Relaxed structures from a DFT study of the etch step (*NH)2(*O)SiF + HF(g) + H2O(g) → (*NH)(*O)SiF2 + *NH2 + H2O(g) (HF breaking the Si-N back bond, with H2O as the proton's relay) on amorphous Si2N2O with 1.7 NH2, 3.4 OH and 3.4 NH per nm²

They can include metastable forms, forms that only their symmetry keeps from distorting, and reference structures, such as a clean host or a free molecule. Many lattices were held, and may come from another functional. Learned potentials proposed many of the starting structures, and made any amorphous part.

A slab (2 F, 26 H, 38 N, 18 O and 35 Si atoms), relaxed in r2SCAN+rVV10 with the first 43 atoms held:
119
Lattice="10.922 0 0 0.0679 10.7905 0 0 0 27.5" pbc="T T F"
H 0.708 9.594 6
H 10.115 7.177 6.79
N 0.896 10.101 6.853
H 7.609 5.787 6.981
H 4.85 7.588 7.139
H 3.106 3.447 7.18
H 0.412 4.178 7.151
H 6.426 8.573 7.28
H 3.903 5.499 7.486
H 7.761 3.693 7.649
O 9.733 1.228 7.785
H 4.053 0.94 7.923
N 7.094 8.241 7.956
Si 10.594 10.637 7.956
N 2.712 3.195 8.079
Si 4.576 6.609 8.206
Si 7.427 6.565 8.23
Si 10.137 7.73 8.165
N 9.49 9.339 8.226
N 7.232 0.273 8.261
Si 1.631 9.395 8.302
H 3.095 9.39 8.338
N 7.762 3.069 8.437
Si 1.142 3.917 8.402
H 6.286 0.528 8.525
Si 8.35 1.501 8.583
N 0.922 7.84 8.628
Si 3.59 1.934 8.909
Si 7.85 9.495 8.861
N 6.018 6.035 9.082
N 8.939 6.819 9.06
N 0.775 10.541 9.269
N 3.588 7.161 9.469
O 0.424 2.97 9.571
N 1.164 5.246 9.554
Si 1.85 6.815 9.665
O 4.874 2.335 9.835
O 2.588 1.441 10.069
Si 8.107 3.356 10.133
N 8.503 1.684 10.305
N 9.365 4.446 10.44
Si 9.002 6.091 10.548
Si 0.161 4.258 10.594
Si 1.456 0.442 10.606
N 7.652 9.66 10.609
Si 6.165 5.467 10.731
N 6.687 3.829 10.954
Si 3.833 7.172 11.185
Si 7.763 0.54 11.258
Si 5.561 2.573 11.292
O 10.34 6.609 11.287
N 2.101 7.255 11.347
O 2.451 10.035 11.263
N 7.527 6.309 11.394
O 4.797 5.891 11.499
N 0.429 1.04 11.885
N 6.266 1.117 11.976
O 4.388 8.368 12.136
Si 1.808 8.783 12.06
N 0.138 9.109 12.089
O 4.567 3.383 12.267
N 0.422 4.021 12.326
Si 7.958 9.204 12.315
N 8.795 10.725 12.536
Si 10.426 7.636 12.553
Si 10.461 10.616 12.682
Si 0.837 2.417 12.861
Si 8.009 6.411 13.04
N 8.829 7.914 12.974
N 2.449 2.223 13.325
Si 5.916 0.166 13.445
N 6.622 9.319 13.394
Si 3.692 3.353 13.601
Si 10.734 5.069 13.713
N 0.372 6.73 13.7
N 2.314 8.683 13.708
Si 3.991 8.97 13.654
N 4.303 10.671 13.737
N 8.983 5.157 13.773
O 3.192 4.797 14.134
O 10.905 2.168 14.262
N 6.867 6.447 14.288
O 10.711 10.498 14.319
Si 3.253 1.121 14.409
O 6.614 0.936 14.723
O 6.78 3.665 14.714
Si 6.446 8.088 14.694
N 4.406 2.38 14.822
Si 1.393 7.675 14.753
N 4.778 8.21 14.95
Si 7.656 5.02 14.974
Si 0.343 0.904 15.237
N 0.596 4.584 15.183
Si 6.039 2.347 15.33
Si 2.24 5.041 15.449
H 4.252 7.475 15.419
H 10.832 9.174 15.378
N 2.02 0.674 15.512
H 0.356 3.661 15.519
N 2.348 6.694 15.774
O 0.461 8.504 15.827
O 7.402 8.465 15.97
H 2.229 0.008 16.25
H 7.393 9.395 16.218
N 7.984 5.075 16.615
O 10.526 1.027 16.669
H 9.567 1.109 16.671
F 2.757 4.193 16.68
H 10.663 5.786 16.747
H 2.271 6.922 16.772
H 10.562 7.315 16.872
N 6.388 2.288 17.002
H 8.003 4.214 17.144
H 8.517 5.816 17.054
O 10.455 6.489 17.394
H 6.165 1.425 17.481
H 6.055 3.06 17.566
H 0.805 6.652 18.247
F 1.704 6.821 18.582

A slab (2 F, 26 H, 38 N, 18 O and 35 Si atoms), relaxed in r2SCAN+rVV10 with the first 43 atoms held:
119
Lattice="10.922 0 0 0.0679 10.7905 0 0 0 27.5" pbc="T T F"
H 0.708 9.594 6
H 10.115 7.177 6.79
N 0.896 10.101 6.853
H 7.609 5.787 6.981
H 4.85 7.588 7.139
H 3.106 3.447 7.18
H 0.412 4.178 7.151
H 6.426 8.573 7.28
H 3.903 5.499 7.486
H 7.761 3.693 7.649
O 9.733 1.228 7.785
H 4.053 0.94 7.923
N 7.094 8.241 7.956
Si 10.594 10.637 7.956
N 2.712 3.195 8.079
Si 4.576 6.609 8.206
Si 7.427 6.565 8.23
Si 10.137 7.73 8.165
N 9.49 9.339 8.226
N 7.232 0.273 8.261
Si 1.631 9.395 8.302
H 3.095 9.39 8.338
N 7.762 3.069 8.437
Si 1.142 3.917 8.402
H 6.286 0.528 8.525
Si 8.35 1.501 8.583
N 0.922 7.84 8.628
Si 3.59 1.934 8.909
Si 7.85 9.495 8.861
N 6.018 6.035 9.082
N 8.939 6.819 9.06
N 0.775 10.541 9.269
N 3.588 7.161 9.469
O 0.424 2.97 9.571
N 1.164 5.246 9.554
Si 1.85 6.815 9.665
O 4.874 2.335 9.835
O 2.588 1.441 10.069
Si 8.107 3.356 10.133
N 8.503 1.684 10.305
N 9.365 4.446 10.44
Si 9.002 6.091 10.548
Si 0.161 4.258 10.594
Si 1.465 0.429 10.611
N 7.656 9.667 10.609
Si 6.161 5.465 10.722
N 6.689 3.831 10.951
Si 3.835 7.163 11.187
Si 7.773 0.543 11.262
Si 5.569 2.571 11.285
O 10.337 6.611 11.291
O 2.45 10.014 11.271
N 7.509 6.33 11.365
N 2.103 7.238 11.35
O 4.791 5.875 11.492
N 0.45 1.023 11.901
N 6.276 1.122 11.975
O 4.403 8.348 12.149
Si 1.81 8.758 12.073
N 0.145 9.089 12.117
O 4.571 3.368 12.259
N 0.404 4.009 12.335
Si 7.961 9.214 12.31
N 8.809 10.727 12.536
Si 10.416 7.619 12.575
Si 10.474 10.603 12.699
Si 0.841 2.416 12.866
Si 7.966 6.432 13.011
N 8.816 7.918 12.965
N 2.452 2.265 13.339
Si 5.91 0.179 13.438
N 6.623 9.337 13.388
Si 3.714 3.367 13.601
Si 10.665 5.034 13.714
N 8.916 5.156 13.68
N 0.34 6.692 13.724
N 2.336 8.613 13.72
Si 4 8.975 13.656
N 4.289 10.688 13.704
O 3.352 4.853 14.145
O 10.914 2.14 14.258
N 6.855 6.482 14.29
O 10.709 10.469 14.342
Si 3.252 1.136 14.4
O 6.602 0.949 14.725
O 6.765 3.692 14.725
Si 1.417 7.576 14.749
Si 6.471 8.125 14.704
N 4.405 2.39 14.835
Si 7.662 5.042 14.943
N 4.81 8.293 14.984
Si 0.352 0.889 15.238
N 0.331 4.529 15.232
Si 6.041 2.366 15.334
H 10.906 9.123 15.382
N 2.03 0.644 15.493
H 0.104 3.62 15.595
H 4.299 7.665 15.59
Si 3.218 5.227 15.714
O 0.533 8.454 15.839
N 2.365 6.672 15.86
H 0.191 5.221 15.961
O 7.442 8.533 15.961
H 7.493 9.484 16.103
H 2.304 10.685 16.146
F 4.693 5.44 16.287
N 8.11 5.105 16.562
O 10.541 1.012 16.678
H 9.582 1.107 16.672
F 2.685 4.094 16.678
H 2.065 6.871 16.812
H 8.803 5.772 16.89
N 6.395 2.334 17.008
H 8.183 4.227 17.059
H 10.686 7.471 17.065
H 6.085 1.524 17.53
H 6.14 3.17 17.521
O 10.505 6.681 17.62
H 10.214 7.018 18.471

A slab (2 F, 26 H, 38 N, 18 O and 35 Si atoms), relaxed in r2SCAN+rVV10 with the first 43 atoms held:
119
Lattice="10.922 0 0 0.0679 10.7905 0 0 0 27.5" pbc="T T F"
H 0.708 9.594 6
H 10.115 7.177 6.79
N 0.896 10.101 6.853
H 7.609 5.787 6.981
H 4.85 7.588 7.139
H 3.106 3.447 7.18
H 0.412 4.178 7.151
H 6.426 8.573 7.28
H 3.903 5.499 7.486
H 7.761 3.693 7.649
O 9.733 1.228 7.785
H 4.053 0.94 7.923
N 7.094 8.241 7.956
Si 10.594 10.637 7.956
N 2.712 3.195 8.079
Si 4.576 6.609 8.206
Si 7.427 6.565 8.23
Si 10.137 7.73 8.165
N 9.49 9.339 8.226
N 7.232 0.273 8.261
Si 1.631 9.395 8.302
H 3.095 9.39 8.338
N 7.762 3.069 8.437
Si 1.142 3.917 8.402
H 6.286 0.528 8.525
Si 8.35 1.501 8.583
N 0.922 7.84 8.628
Si 3.59 1.934 8.909
Si 7.85 9.495 8.861
N 6.018 6.035 9.082
N 8.939 6.819 9.06
N 0.775 10.541 9.269
N 3.588 7.161 9.469
O 0.424 2.97 9.571
N 1.164 5.246 9.554
Si 1.85 6.815 9.665
O 4.874 2.335 9.835
O 2.588 1.441 10.069
Si 8.107 3.356 10.133
N 8.503 1.684 10.305
N 9.365 4.446 10.44
Si 9.002 6.091 10.548
Si 0.161 4.258 10.594
Si 1.456 0.444 10.604
N 7.65 9.657 10.612
Si 6.165 5.467 10.732
N 6.687 3.829 10.955
Si 3.836 7.177 11.185
Si 7.76 0.539 11.255
Si 5.562 2.57 11.291
O 10.341 6.604 11.287
N 2.103 7.256 11.347
O 2.452 10.039 11.26
N 7.528 6.308 11.394
O 4.799 5.895 11.5
N 0.425 1.042 11.88
N 6.263 1.112 11.969
O 4.392 8.379 12.13
Si 1.808 8.786 12.053
N 0.137 9.107 12.074
O 4.567 3.377 12.268
N 0.416 4.019 12.33
Si 7.959 9.21 12.323
Si 10.427 7.638 12.547
N 8.797 10.728 12.532
Si 10.461 10.614 12.672
Si 0.832 2.413 12.864
Si 8.005 6.418 13.041
N 8.831 7.916 12.972
N 2.444 2.218 13.321
N 6.635 9.332 13.42
Si 5.925 0.181 13.458
Si 3.685 3.35 13.596
Si 10.731 5.07 13.71
N 0.37 6.732 13.698
N 2.312 8.692 13.702
Si 3.992 8.978 13.652
N 4.311 10.678 13.749
N 8.978 5.163 13.783
O 3.184 4.798 14.12
O 10.904 2.16 14.268
N 6.86 6.458 14.282
O 10.723 10.485 14.303
Si 3.249 1.123 14.417
O 6.628 0.994 14.697
O 6.72 3.711 14.734
Si 1.395 7.68 14.742
Si 6.442 8.105 14.705
N 4.384 2.393 14.834
N 4.769 8.201 14.94
Si 7.646 5.03 14.973
Si 0.338 0.888 15.235
N 0.594 4.583 15.184
Si 6.015 2.365 15.339
Si 2.242 5.041 15.439
H 4.245 7.448 15.382
H 10.821 9.164 15.386
N 2.016 0.679 15.519
H 0.361 3.651 15.5
N 2.346 6.694 15.763
O 0.46 8.498 15.828
O 7.358 8.568 15.984
H 2.23 0.04 16.279
N 7.984 5.096 16.618
H 7.509 7.888 16.649
H 9.553 0.892 16.665
O 10.513 0.971 16.664
F 2.764 4.204 16.676
H 10.75 5.756 16.659
H 2.284 6.93 16.759
H 10.606 7.284 16.813
N 6.335 2.28 17.015
H 8.726 5.657 17.023
H 7.79 4.262 17.159
O 10.472 6.441 17.308
H 6.374 1.35 17.41
H 5.799 2.878 17.63
H 0.8 6.624 18.235
F 1.68 6.819 18.588

A slab (2 F, 26 H, 38 N, 18 O and 35 Si atoms), relaxed in r2SCAN+rVV10 with the first 43 atoms held:
119
Lattice="10.922 0 0 0.0679 10.7905 0 0 0 27.5" pbc="T T F"
H 0.708 9.594 6
H 10.115 7.177 6.79
N 0.896 10.101 6.853
H 7.609 5.787 6.981
H 4.85 7.588 7.139
H 3.106 3.447 7.18
H 0.412 4.178 7.151
H 6.426 8.573 7.28
H 3.903 5.499 7.486
H 7.761 3.693 7.649
O 9.733 1.228 7.785
H 4.053 0.94 7.923
N 7.094 8.241 7.956
Si 10.594 10.637 7.956
N 2.712 3.195 8.079
Si 4.576 6.609 8.206
Si 7.427 6.565 8.23
Si 10.137 7.73 8.165
N 9.49 9.339 8.226
N 7.232 0.273 8.261
Si 1.631 9.395 8.302
H 3.095 9.39 8.338
N 7.762 3.069 8.437
Si 1.142 3.917 8.402
H 6.286 0.528 8.525
Si 8.35 1.501 8.583
N 0.922 7.84 8.628
Si 3.59 1.934 8.909
Si 7.85 9.495 8.861
N 6.018 6.035 9.082
N 8.939 6.819 9.06
N 0.775 10.541 9.269
N 3.588 7.161 9.469
O 0.424 2.97 9.571
N 1.164 5.246 9.554
Si 1.85 6.815 9.665
O 4.874 2.335 9.835
O 2.588 1.441 10.069
Si 8.107 3.356 10.133
N 8.503 1.684 10.305
N 9.365 4.446 10.44
Si 9.002 6.091 10.548
Si 0.161 4.258 10.594
Si 1.461 0.439 10.606
N 7.646 9.658 10.613
Si 6.164 5.466 10.73
N 6.687 3.828 10.955
Si 3.836 7.179 11.188
Si 7.758 0.539 11.254
Si 5.562 2.57 11.293
O 10.341 6.604 11.287
N 2.105 7.255 11.349
O 2.455 10.035 11.269
N 7.525 6.308 11.391
O 4.799 5.895 11.5
N 0.438 1.042 11.886
N 6.261 1.111 11.971
O 4.391 8.377 12.142
Si 1.81 8.781 12.065
N 0.138 9.107 12.063
O 4.581 3.379 12.285
N 0.423 4.02 12.317
Si 7.955 9.212 12.327
Si 10.424 7.642 12.544
N 8.798 10.731 12.53
Si 10.463 10.612 12.663
Si 0.838 2.42 12.868
Si 8.002 6.414 13.036
N 8.827 7.915 12.968
N 2.45 2.244 13.343
N 6.637 9.339 13.433
Si 5.927 0.188 13.466
Si 3.698 3.372 13.615
Si 10.745 5.073 13.693
N 0.364 6.742 13.696
N 2.31 8.68 13.719
Si 3.989 8.977 13.664
N 8.989 5.153 13.756
N 4.31 10.684 13.764
O 3.222 4.829 14.145
O 10.895 2.138 14.259
N 6.882 6.453 14.301
O 10.718 10.455 14.295
Si 3.257 1.139 14.423
O 6.633 1.021 14.695
Si 6.452 8.101 14.722
Si 1.365 7.683 14.772
N 4.394 2.408 14.855
O 6.744 3.756 14.906
Si 7.728 5.054 14.999
N 4.778 8.208 14.951
N 0.633 4.544 15.111
Si 0.337 0.859 15.201
Si 6.022 2.369 15.389
Si 2.228 5.049 15.432
H 4.246 7.487 15.434
N 2.014 0.679 15.526
H 10.736 9.066 15.503
H 0.301 3.71 15.568
N 2.332 6.696 15.803
O 0.484 8.486 15.89
O 7.351 8.532 16.021
H 2.275 10.711 16.174
H 7.751 7.794 16.498
H 9.53 0.827 16.615
O 10.487 0.954 16.639
N 8.291 5.231 16.582
F 2.761 4.203 16.68
H 9.237 5.534 16.794
H 2.036 6.871 16.762
N 6.317 2.191 17.061
H 7.979 4.572 17.282
H 6.255 1.254 17.436
H 5.889 2.842 17.705
H 0.252 2.242 17.787
H 1.621 2.96 17.806
F 10.948 5.373 18.016
H 0.25 4.433 18.105
O 0.742 2.972 18.207

A slab (2 F, 26 H, 38 N, 18 O and 35 Si atoms), relaxed in r2SCAN+rVV10 with the first 43 atoms held:
119
Lattice="10.922 0 0 0.0679 10.7905 0 0 0 27.5" pbc="T T F"
H 0.708 9.594 6
H 10.115 7.177 6.79
N 0.896 10.101 6.853
H 7.609 5.787 6.981
H 4.85 7.588 7.139
H 3.106 3.447 7.18
H 0.412 4.178 7.151
H 6.426 8.573 7.28
H 3.903 5.499 7.486
H 7.761 3.693 7.649
O 9.733 1.228 7.785
H 4.053 0.94 7.923
N 7.094 8.241 7.956
Si 10.594 10.637 7.956
N 2.712 3.195 8.079
Si 4.576 6.609 8.206
Si 7.427 6.565 8.23
Si 10.137 7.73 8.165
N 9.49 9.339 8.226
N 7.232 0.273 8.261
Si 1.631 9.395 8.302
H 3.095 9.39 8.338
N 7.762 3.069 8.437
Si 1.142 3.917 8.402
H 6.286 0.528 8.525
Si 8.35 1.501 8.583
N 0.922 7.84 8.628
Si 3.59 1.934 8.909
Si 7.85 9.495 8.861
N 6.018 6.035 9.082
N 8.939 6.819 9.06
N 0.775 10.541 9.269
N 3.588 7.161 9.469
O 0.424 2.97 9.571
N 1.164 5.246 9.554
Si 1.85 6.815 9.665
O 4.874 2.335 9.835
O 2.588 1.441 10.069
Si 8.107 3.356 10.133
N 8.503 1.684 10.305
N 9.365 4.446 10.44
Si 9.002 6.091 10.548
Si 0.161 4.258 10.594
Si 1.457 0.441 10.606
N 7.653 9.661 10.61
Si 6.166 5.467 10.731
N 6.688 3.829 10.955
Si 3.834 7.172 11.185
Si 7.764 0.54 11.259
Si 5.562 2.573 11.291
O 10.34 6.608 11.287
N 2.101 7.254 11.347
O 2.451 10.035 11.262
N 7.527 6.309 11.394
O 4.798 5.891 11.499
N 0.428 1.039 11.884
N 6.267 1.118 11.978
O 4.389 8.37 12.135
Si 1.809 8.783 12.059
N 0.138 9.108 12.087
O 4.567 3.382 12.264
N 0.42 4.02 12.326
Si 7.958 9.205 12.315
N 8.796 10.725 12.537
Si 10.426 7.636 12.552
Si 10.462 10.615 12.682
Si 0.835 2.416 12.861
Si 8.009 6.412 13.04
N 8.83 7.914 12.973
N 2.447 2.223 13.322
Si 5.918 0.17 13.449
N 6.623 9.323 13.396
Si 3.69 3.353 13.596
Si 10.734 5.069 13.712
N 0.372 6.731 13.7
N 2.314 8.685 13.708
Si 3.992 8.972 13.653
N 4.304 10.673 13.736
N 8.982 5.157 13.773
O 3.19 4.799 14.123
O 10.904 2.165 14.262
N 6.869 6.45 14.29
O 10.713 10.493 14.319
Si 3.253 1.122 14.408
O 6.611 0.943 14.73
O 6.778 3.671 14.725
Si 6.447 8.091 14.695
N 4.403 2.384 14.819
Si 1.394 7.674 14.752
N 4.779 8.212 14.949
Si 7.66 5.024 14.977
Si 0.344 0.901 15.236
N 0.598 4.582 15.18
Si 6.032 2.354 15.336
Si 2.242 5.039 15.441
H 4.254 7.473 15.413
H 10.83 9.166 15.39
N 2.021 0.675 15.511
H 0.36 3.657 15.513
N 2.353 6.691 15.768
O 0.465 8.499 15.834
O 7.403 8.47 15.971
H 7.387 9.399 16.223
H 2.232 0.017 16.255
N 8.001 5.081 16.615
O 10.531 1.02 16.671
H 9.572 1.096 16.677
F 2.763 4.19 16.67
H 10.682 5.769 16.769
H 2.284 6.918 16.766
H 10.592 7.298 16.895
N 6.363 2.304 17.014
H 8.532 5.821 17.055
H 7.989 4.229 17.157
O 10.49 6.473 17.42
H 6.152 1.44 17.496
H 6.012 3.074 17.57
H 0.854 6.626 18.26
F 1.757 6.79 18.584

A slab (2 F, 24 H, 38 N, 17 O and 35 Si atoms), relaxed in r2SCAN+rVV10 with the first 43 atoms held:
116
Lattice="10.922 0 0 0.0679 10.7905 0 0 0 27.5" pbc="T T F"
H 0.708 9.594 6
H 10.115 7.177 6.79
N 0.896 10.101 6.853
H 7.609 5.787 6.981
H 4.85 7.588 7.139
H 3.106 3.447 7.18
H 0.412 4.178 7.151
H 6.426 8.573 7.28
H 3.903 5.499 7.486
H 7.761 3.693 7.649
O 9.733 1.228 7.785
H 4.053 0.94 7.923
N 7.094 8.241 7.956
Si 10.594 10.637 7.956
N 2.712 3.195 8.079
Si 4.576 6.609 8.206
Si 7.427 6.565 8.23
Si 10.137 7.73 8.165
N 9.49 9.339 8.226
N 7.232 0.273 8.261
Si 1.631 9.395 8.302
H 3.095 9.39 8.338
N 7.762 3.069 8.437
Si 1.142 3.917 8.402
H 6.286 0.528 8.525
Si 8.35 1.501 8.583
N 0.922 7.84 8.628
Si 3.59 1.934 8.909
Si 7.85 9.495 8.861
N 6.018 6.035 9.082
N 8.939 6.819 9.06
N 0.775 10.541 9.269
N 3.588 7.161 9.469
O 0.424 2.97 9.571
N 1.164 5.246 9.554
Si 1.85 6.815 9.665
O 4.874 2.335 9.835
O 2.588 1.441 10.069
Si 8.107 3.356 10.133
N 8.503 1.684 10.305
N 9.365 4.446 10.44
Si 9.002 6.091 10.548
Si 0.161 4.258 10.594
Si 1.464 0.431 10.613
N 7.656 9.663 10.612
Si 6.157 5.46 10.717
N 6.689 3.829 10.953
Si 3.836 7.167 11.189
Si 7.774 0.539 11.258
Si 5.574 2.563 11.284
N 7.506 6.331 11.345
O 10.332 6.603 11.304
O 2.445 10.011 11.27
N 2.104 7.236 11.352
O 4.788 5.874 11.489
N 0.457 1.025 11.91
N 6.274 1.112 11.963
Si 1.802 8.756 12.072
N 0.136 9.083 12.106
O 4.403 8.353 12.154
O 4.587 3.357 12.273
N 0.387 4.011 12.347
Si 7.958 9.22 12.323
N 8.811 10.73 12.534
Si 10.407 7.619 12.582
Si 10.475 10.6 12.7
Si 0.835 2.419 12.884
Si 7.939 6.434 12.988
N 8.803 7.912 12.97
Si 5.916 0.192 13.446
N 2.449 2.292 13.361
N 6.629 9.348 13.416
Si 3.73 3.371 13.614
Si 10.642 5.041 13.724
N 8.889 5.16 13.682
N 0.331 6.695 13.738
N 2.326 8.623 13.72
Si 3.99 8.995 13.654
N 4.289 10.709 13.707
O 3.415 4.878 14.151
N 6.78 6.466 14.216
O 10.915 2.131 14.279
O 10.72 10.444 14.331
Si 3.249 1.149 14.418
O 6.62 1.006 14.688
Si 6.457 8.118 14.708
Si 1.4 7.6 14.763
N 4.395 2.406 14.866
O 6.717 3.746 14.859
Si 7.636 5.086 14.926
N 4.8 8.323 14.986
Si 0.343 0.855 15.241
N 0.177 4.547 15.285
Si 6.027 2.359 15.381
N 2.027 0.644 15.501
H 10.828 9.023 15.549
H 0.221 3.606 15.624
H 4.284 7.735 15.622
Si 3.311 5.275 15.709
N 2.377 6.665 15.845
H 0.664 5.208 15.868
O 0.562 8.411 15.914
O 7.39 8.434 16.01
H 2.305 10.685 16.152
F 4.758 5.504 16.338
H 7.837 7.645 16.358
N 8.234 5.42 16.491
F 2.728 4.14 16.649
H 9.24 5.28 16.552
H 9.572 0.889 16.682
O 10.533 0.951 16.681
H 2.191 6.973 16.795
N 6.343 2.206 17.048
H 7.784 4.962 17.274
H 6.284 1.276 17.44
H 5.925 2.871 17.684

A slab (2 F, 24 H, 38 N, 17 O and 35 Si atoms), relaxed in r2SCAN+rVV10 with the first 43 atoms held:
116
Lattice="10.922 0 0 0.0679 10.7905 0 0 0 27.5" pbc="T T F"
H 0.708 9.594 6
H 10.115 7.177 6.79
N 0.896 10.101 6.853
H 7.609 5.787 6.981
H 4.85 7.588 7.139
H 3.106 3.447 7.18
H 0.412 4.178 7.151
H 6.426 8.573 7.28
H 3.903 5.499 7.486
H 7.761 3.693 7.649
O 9.733 1.228 7.785
H 4.053 0.94 7.923
N 7.094 8.241 7.956
Si 10.594 10.637 7.956
N 2.712 3.195 8.079
Si 4.576 6.609 8.206
Si 7.427 6.565 8.23
Si 10.137 7.73 8.165
N 9.49 9.339 8.226
N 7.232 0.273 8.261
Si 1.631 9.395 8.302
H 3.095 9.39 8.338
N 7.762 3.069 8.437
Si 1.142 3.917 8.402
H 6.286 0.528 8.525
Si 8.35 1.501 8.583
N 0.922 7.84 8.628
Si 3.59 1.934 8.909
Si 7.85 9.495 8.861
N 6.018 6.035 9.082
N 8.939 6.819 9.06
N 0.775 10.541 9.269
N 3.588 7.161 9.469
O 0.424 2.97 9.571
N 1.164 5.246 9.554
Si 1.85 6.815 9.665
O 4.874 2.335 9.835
O 2.588 1.441 10.069
Si 8.107 3.356 10.133
N 8.503 1.684 10.305
N 9.365 4.446 10.44
Si 9.002 6.091 10.548
Si 0.161 4.258 10.594
Si 1.465 0.429 10.612
N 7.656 9.668 10.61
Si 6.16 5.464 10.72
N 6.689 3.831 10.952
Si 3.834 7.164 11.188
Si 7.774 0.544 11.263
Si 5.57 2.57 11.285
O 10.333 6.607 11.299
O 2.447 10.01 11.271
N 7.508 6.331 11.358
N 2.102 7.237 11.351
O 4.791 5.876 11.491
N 0.454 1.023 11.905
N 6.276 1.122 11.976
Si 1.804 8.756 12.075
N 0.139 9.088 12.109
O 4.399 8.348 12.155
O 4.576 3.369 12.263
N 0.398 4.008 12.338
Si 7.962 9.217 12.311
N 8.81 10.729 12.537
Si 10.413 7.62 12.579
Si 10.475 10.601 12.703
Si 0.842 2.415 12.874
Si 7.96 6.433 13.001
N 8.81 7.918 12.967
N 2.455 2.272 13.349
Si 5.907 0.181 13.44
N 6.623 9.341 13.39
Si 3.721 3.367 13.607
Si 10.656 5.037 13.709
N 8.905 5.159 13.684
N 0.334 6.694 13.73
N 2.323 8.616 13.723
Si 3.985 8.981 13.657
N 4.286 10.692 13.704
O 3.367 4.857 14.149
O 10.918 2.133 14.266
N 6.824 6.479 14.259
O 10.713 10.455 14.339
Si 3.253 1.14 14.408
O 6.598 0.946 14.729
Si 6.457 8.123 14.688
N 4.415 2.394 14.841
O 6.811 3.677 14.762
Si 1.4 7.587 14.768
Si 7.641 5.068 14.939
N 4.802 8.307 14.987
Si 0.351 0.869 15.237
N 0.32 4.524 15.227
Si 6.05 2.36 15.353
N 2.032 0.638 15.496
H 10.83 9.028 15.517
H 0.102 3.621 15.607
H 4.294 7.664 15.579
Si 3.238 5.234 15.716
H 0.236 5.241 15.935
N 2.382 6.674 15.851
O 0.547 8.409 15.903
O 7.438 8.463 15.961
H 2.301 10.659 16.126
H 7.493 9.399 16.177
F 4.708 5.446 16.301
N 8.03 5.284 16.566
O 10.537 1.003 16.676
H 9.576 1.06 16.665
F 2.691 4.103 16.676
H 2.188 6.972 16.802
H 8.336 6.196 16.878
N 6.403 2.331 17.023
H 8.4 4.533 17.128
H 6.274 3.214 17.505
H 6.01 1.588 17.584
